Relaxed surfaces of MnCoGa (P4/nmm)

Miller indices refer to the conventional cell with roughly a = 4.1 Å, c = 8.8 Å. A slab's termination, or an adsorbate's site, needn't be the most stable one. Unless it was free, the lattice is the bulk crystal's, which may come from another functional.

A (100) slab (12 Co, 12 Ga and 12 Mn atoms, net moment 11.7 μB), relaxed in r2SCAN:
36
Lattice="4.153 0 0 0 8.6722 0 0 0 24.6625" pbc="T T F"
Mn 2.076 4.313 6.994
Ga 0 8.635 6.994
Ga 0 2.654 7.087
Mn 0 5.979 7.146
Co 2.076 1.35 7.161
Co 2.076 7.371 7.282
Mn 0 4.318 9.145
Co 0 1.382 9.234
Mn 2.076 2.759 9.168
Ga 2.076 5.924 9.212
Co 0 7.278 9.228
Ga 2.076 0.062 9.296
Co 2.076 1.431 11.312
Ga 0 2.735 11.279
Mn 2.076 4.325 11.279
Mn 0 5.878 11.265
Co 2.076 7.257 11.306
Ga 0 8.617 11.313
Ga 2.076 0.056 13.35
Co 0 1.415 13.356
Mn 2.076 2.794 13.398
Mn 0 4.347 13.384
Ga 2.076 5.937 13.383
Co 0 7.241 13.351
Co 2.076 1.394 15.435
Co 2.076 7.29 15.428
Ga 0 8.61 15.366
Ga 0 2.749 15.45
Mn 2.076 4.354 15.518
Mn 0 5.913 15.494
Co 0 1.302 17.38
Mn 2.076 2.693 17.516
Co 0 7.322 17.502
Ga 2.076 6.019 17.575
Ga 2.076 0.037 17.668
Mn 0 4.36 17.668

A (100) slab with H added as an adsorbate (24 Co, 24 Ga, 1 H and 24 Mn atoms, net moment 24.2 μB), relaxed in r2SCAN with the first 36 atoms held:
73
Lattice="8.306 0 0 0 8.6722 0 0 0 24.6625" pbc="T T F"
Mn 2.076 4.313 5.744
Mn 6.229 4.313 5.744
Ga 0 8.635 5.744
Ga 4.153 8.635 5.744
Ga 0 2.654 5.837
Ga 4.153 2.654 5.837
Co 2.076 1.35 5.911
Co 6.229 1.35 5.911
Mn 0 5.979 5.896
Mn 4.153 5.979 5.896
Co 2.076 7.371 6.032
Co 6.229 7.371 6.032
Mn 2.076 2.759 7.918
Mn 6.229 2.759 7.918
Mn 0 4.318 7.895
Mn 4.153 4.318 7.895
Ga 2.076 0.062 8.046
Ga 6.229 0.062 8.046
Co 0 1.382 7.984
Co 4.153 1.382 7.984
Ga 2.076 5.924 7.962
Ga 6.229 5.924 7.962
Co 0 7.278 7.978
Co 4.153 7.278 7.978
Ga 0 2.735 10.029
Ga 4.153 2.735 10.029
Mn 2.076 4.325 10.029
Mn 6.229 4.325 10.029
Mn 0 5.878 10.015
Mn 4.153 5.878 10.015
Co 2.076 1.431 10.062
Co 6.229 1.431 10.062
Co 2.076 7.257 10.056
Co 6.229 7.257 10.056
Ga 0 8.617 10.063
Ga 4.153 8.617 10.063
Ga 2.08 0.063 12.108
Ga 6.226 0.063 12.108
Co 0 1.415 12.098
Co 4.153 1.424 12.113
Mn 4.153 4.344 12.145
Mn 0 4.354 12.121
Ga 2.078 5.935 12.138
Ga 6.228 5.935 12.138
Co 0 7.243 12.096
Co 4.153 7.239 12.101
Mn 2.075 2.796 12.153
Mn 6.231 2.796 12.153
Ga 0 8.618 14.104
Ga 4.153 8.612 14.108
Co 2.071 1.403 14.218
Co 6.235 1.403 14.218
Ga 0 2.742 14.168
Ga 4.153 2.745 14.217
Mn 0 5.916 14.232
Co 2.078 7.292 14.182
Co 6.228 7.292 14.182
Mn 2.07 4.346 14.28
Mn 6.236 4.346 14.28
Mn 4.153 5.911 14.251
Co 4.153 1.286 16.138
Co 0 1.294 16.167
Co 0 7.352 16.246
Mn 2.068 2.691 16.334
Mn 6.238 2.691 16.334
Mn 0 4.386 16.328
Ga 2.075 6.019 16.331
Ga 6.231 6.019 16.331
Co 4.153 7.335 16.261
Mn 4.153 4.361 16.435
Ga 2.082 0.033 16.456
Ga 6.224 0.033 16.456
H 0 2.676 17.17

A (100) slab with S added as an adsorbate (24 Co, 24 Ga, 24 Mn and 1 S atoms, net moment 23.7 μB), relaxed in r2SCAN with the first 36 atoms held:
73
Lattice="8.306 0 0 0 8.6722 0 0 0 24.6625" pbc="T T F"
Mn 2.076 4.313 5.744
Mn 6.229 4.313 5.744
Ga 0 8.635 5.744
Ga 4.153 8.635 5.744
Ga 0 2.654 5.837
Ga 4.153 2.654 5.837
Co 2.076 1.35 5.911
Co 6.229 1.35 5.911
Mn 0 5.979 5.896
Mn 4.153 5.979 5.896
Co 2.076 7.371 6.032
Co 6.229 7.371 6.032
Mn 2.076 2.759 7.918
Mn 6.229 2.759 7.918
Mn 0 4.318 7.895
Mn 4.153 4.318 7.895
Ga 2.076 0.062 8.046
Ga 6.229 0.062 8.046
Co 0 1.382 7.984
Co 4.153 1.382 7.984
Ga 2.076 5.924 7.962
Ga 6.229 5.924 7.962
Co 0 7.278 7.978
Co 4.153 7.278 7.978
Ga 0 2.735 10.029
Ga 4.153 2.735 10.029
Mn 2.076 4.325 10.029
Mn 6.229 4.325 10.029
Mn 0 5.878 10.015
Mn 4.153 5.878 10.015
Co 2.076 1.431 10.062
Co 6.229 1.431 10.062
Co 2.076 7.257 10.056
Co 6.229 7.257 10.056
Ga 0 8.617 10.063
Ga 4.153 8.617 10.063
Ga 2.08 0.069 12.109
Ga 6.225 0.069 12.108
Co 0 1.431 12.1
Co 4.153 1.426 12.121
Mn 0 4.346 12.124
Mn 4.153 4.336 12.143
Ga 2.082 5.928 12.136
Ga 6.224 5.928 12.136
Co 0 7.235 12.079
Co 4.153 7.243 12.104
Mn 2.072 2.799 12.16
Mn 6.234 2.799 12.16
Ga 0 8.61 14.045
Ga 4.153 8.614 14.129
Co 2.066 1.413 14.24
Co 6.241 1.412 14.24
Ga 0.001 2.743 14.212
Ga 4.154 2.744 14.214
Mn 0.001 5.91 14.206
Mn 4.153 5.899 14.234
Co 2.08 7.289 14.164
Co 6.226 7.289 14.164
Mn 2.068 4.338 14.299
Mn 6.24 4.338 14.299
Co 0 1.119 16.138
Co 4.152 1.353 16.153
Co 4.153 7.293 16.235
Co 0 7.358 16.2
Ga 2.103 6.031 16.313
Ga 6.203 6.031 16.313
Ga 2.157 0.004 16.428
Ga 6.148 0.003 16.427
Mn 2.003 2.653 16.429
Mn 6.302 2.652 16.428
Mn 4.154 4.316 16.443
Mn 0 4.546 16.406
S 8.305 2.721 17.793

A (100) slab (24 Co, 24 Ga and 24 Mn atoms, net moment 23.4 μB), relaxed in r2SCAN with the first 36 atoms held:
72
Lattice="8.306 0 0 0 8.6722 0 0 0 24.6625" pbc="T T F"
Mn 2.076 4.313 5.744
Mn 6.229 4.313 5.744
Ga 0 8.635 5.744
Ga 4.153 8.635 5.744
Ga 0 2.654 5.837
Ga 4.153 2.654 5.837
Co 2.076 1.35 5.911
Co 6.229 1.35 5.911
Mn 0 5.979 5.896
Mn 4.153 5.979 5.896
Co 2.076 7.371 6.032
Co 6.229 7.371 6.032
Mn 2.076 2.759 7.918
Mn 6.229 2.759 7.918
Mn 0 4.318 7.895
Mn 4.153 4.318 7.895
Ga 2.076 0.062 8.046
Ga 6.229 0.062 8.046
Co 0 1.382 7.984
Co 4.153 1.382 7.984
Ga 2.076 5.924 7.962
Ga 6.229 5.924 7.962
Co 0 7.278 7.978
Co 4.153 7.278 7.978
Ga 0 2.735 10.029
Ga 4.153 2.735 10.029
Mn 2.076 4.325 10.029
Mn 6.229 4.325 10.029
Mn 0 5.878 10.015
Mn 4.153 5.878 10.015
Co 2.076 1.431 10.062
Co 6.229 1.431 10.062
Co 2.076 7.257 10.056
Co 6.229 7.257 10.056
Ga 0 8.617 10.063
Ga 4.153 8.617 10.063
Ga 2.077 0.057 12.1
Ga 6.229 0.057 12.1
Co 0 1.421 12.103
Co 4.153 1.417 12.107
Mn 2.077 2.796 12.149
Mn 6.229 2.796 12.149
Mn 0 4.349 12.14
Mn 4.153 4.346 12.138
Ga 2.078 5.936 12.139
Ga 6.228 5.936 12.139
Co 0 7.237 12.097
Co 4.153 7.24 12.102
Ga 0 8.613 14.094
Ga 4.153 8.612 14.118
Co 2.076 1.395 14.189
Co 6.232 1.395 14.188
Ga 0.001 2.747 14.204
Ga 4.154 2.748 14.206
Mn 0.001 5.916 14.25
Mn 4.153 5.911 14.244
Co 2.076 7.294 14.185
Co 6.23 7.294 14.185
Mn 2.077 4.35 14.277
Mn 6.23 4.35 14.277
Co 0 1.275 16.119
Co 4.152 1.301 16.137
Mn 2.072 2.688 16.278
Mn 6.233 2.687 16.277
Ga 2.072 6.022 16.33
Ga 6.235 6.022 16.331
Co 4.153 7.321 16.254
Co 0 7.357 16.255
Ga 2.089 0.041 16.44
Ga 6.217 0.041 16.439
Mn 0 4.359 16.424
Mn 4.154 4.361 16.426
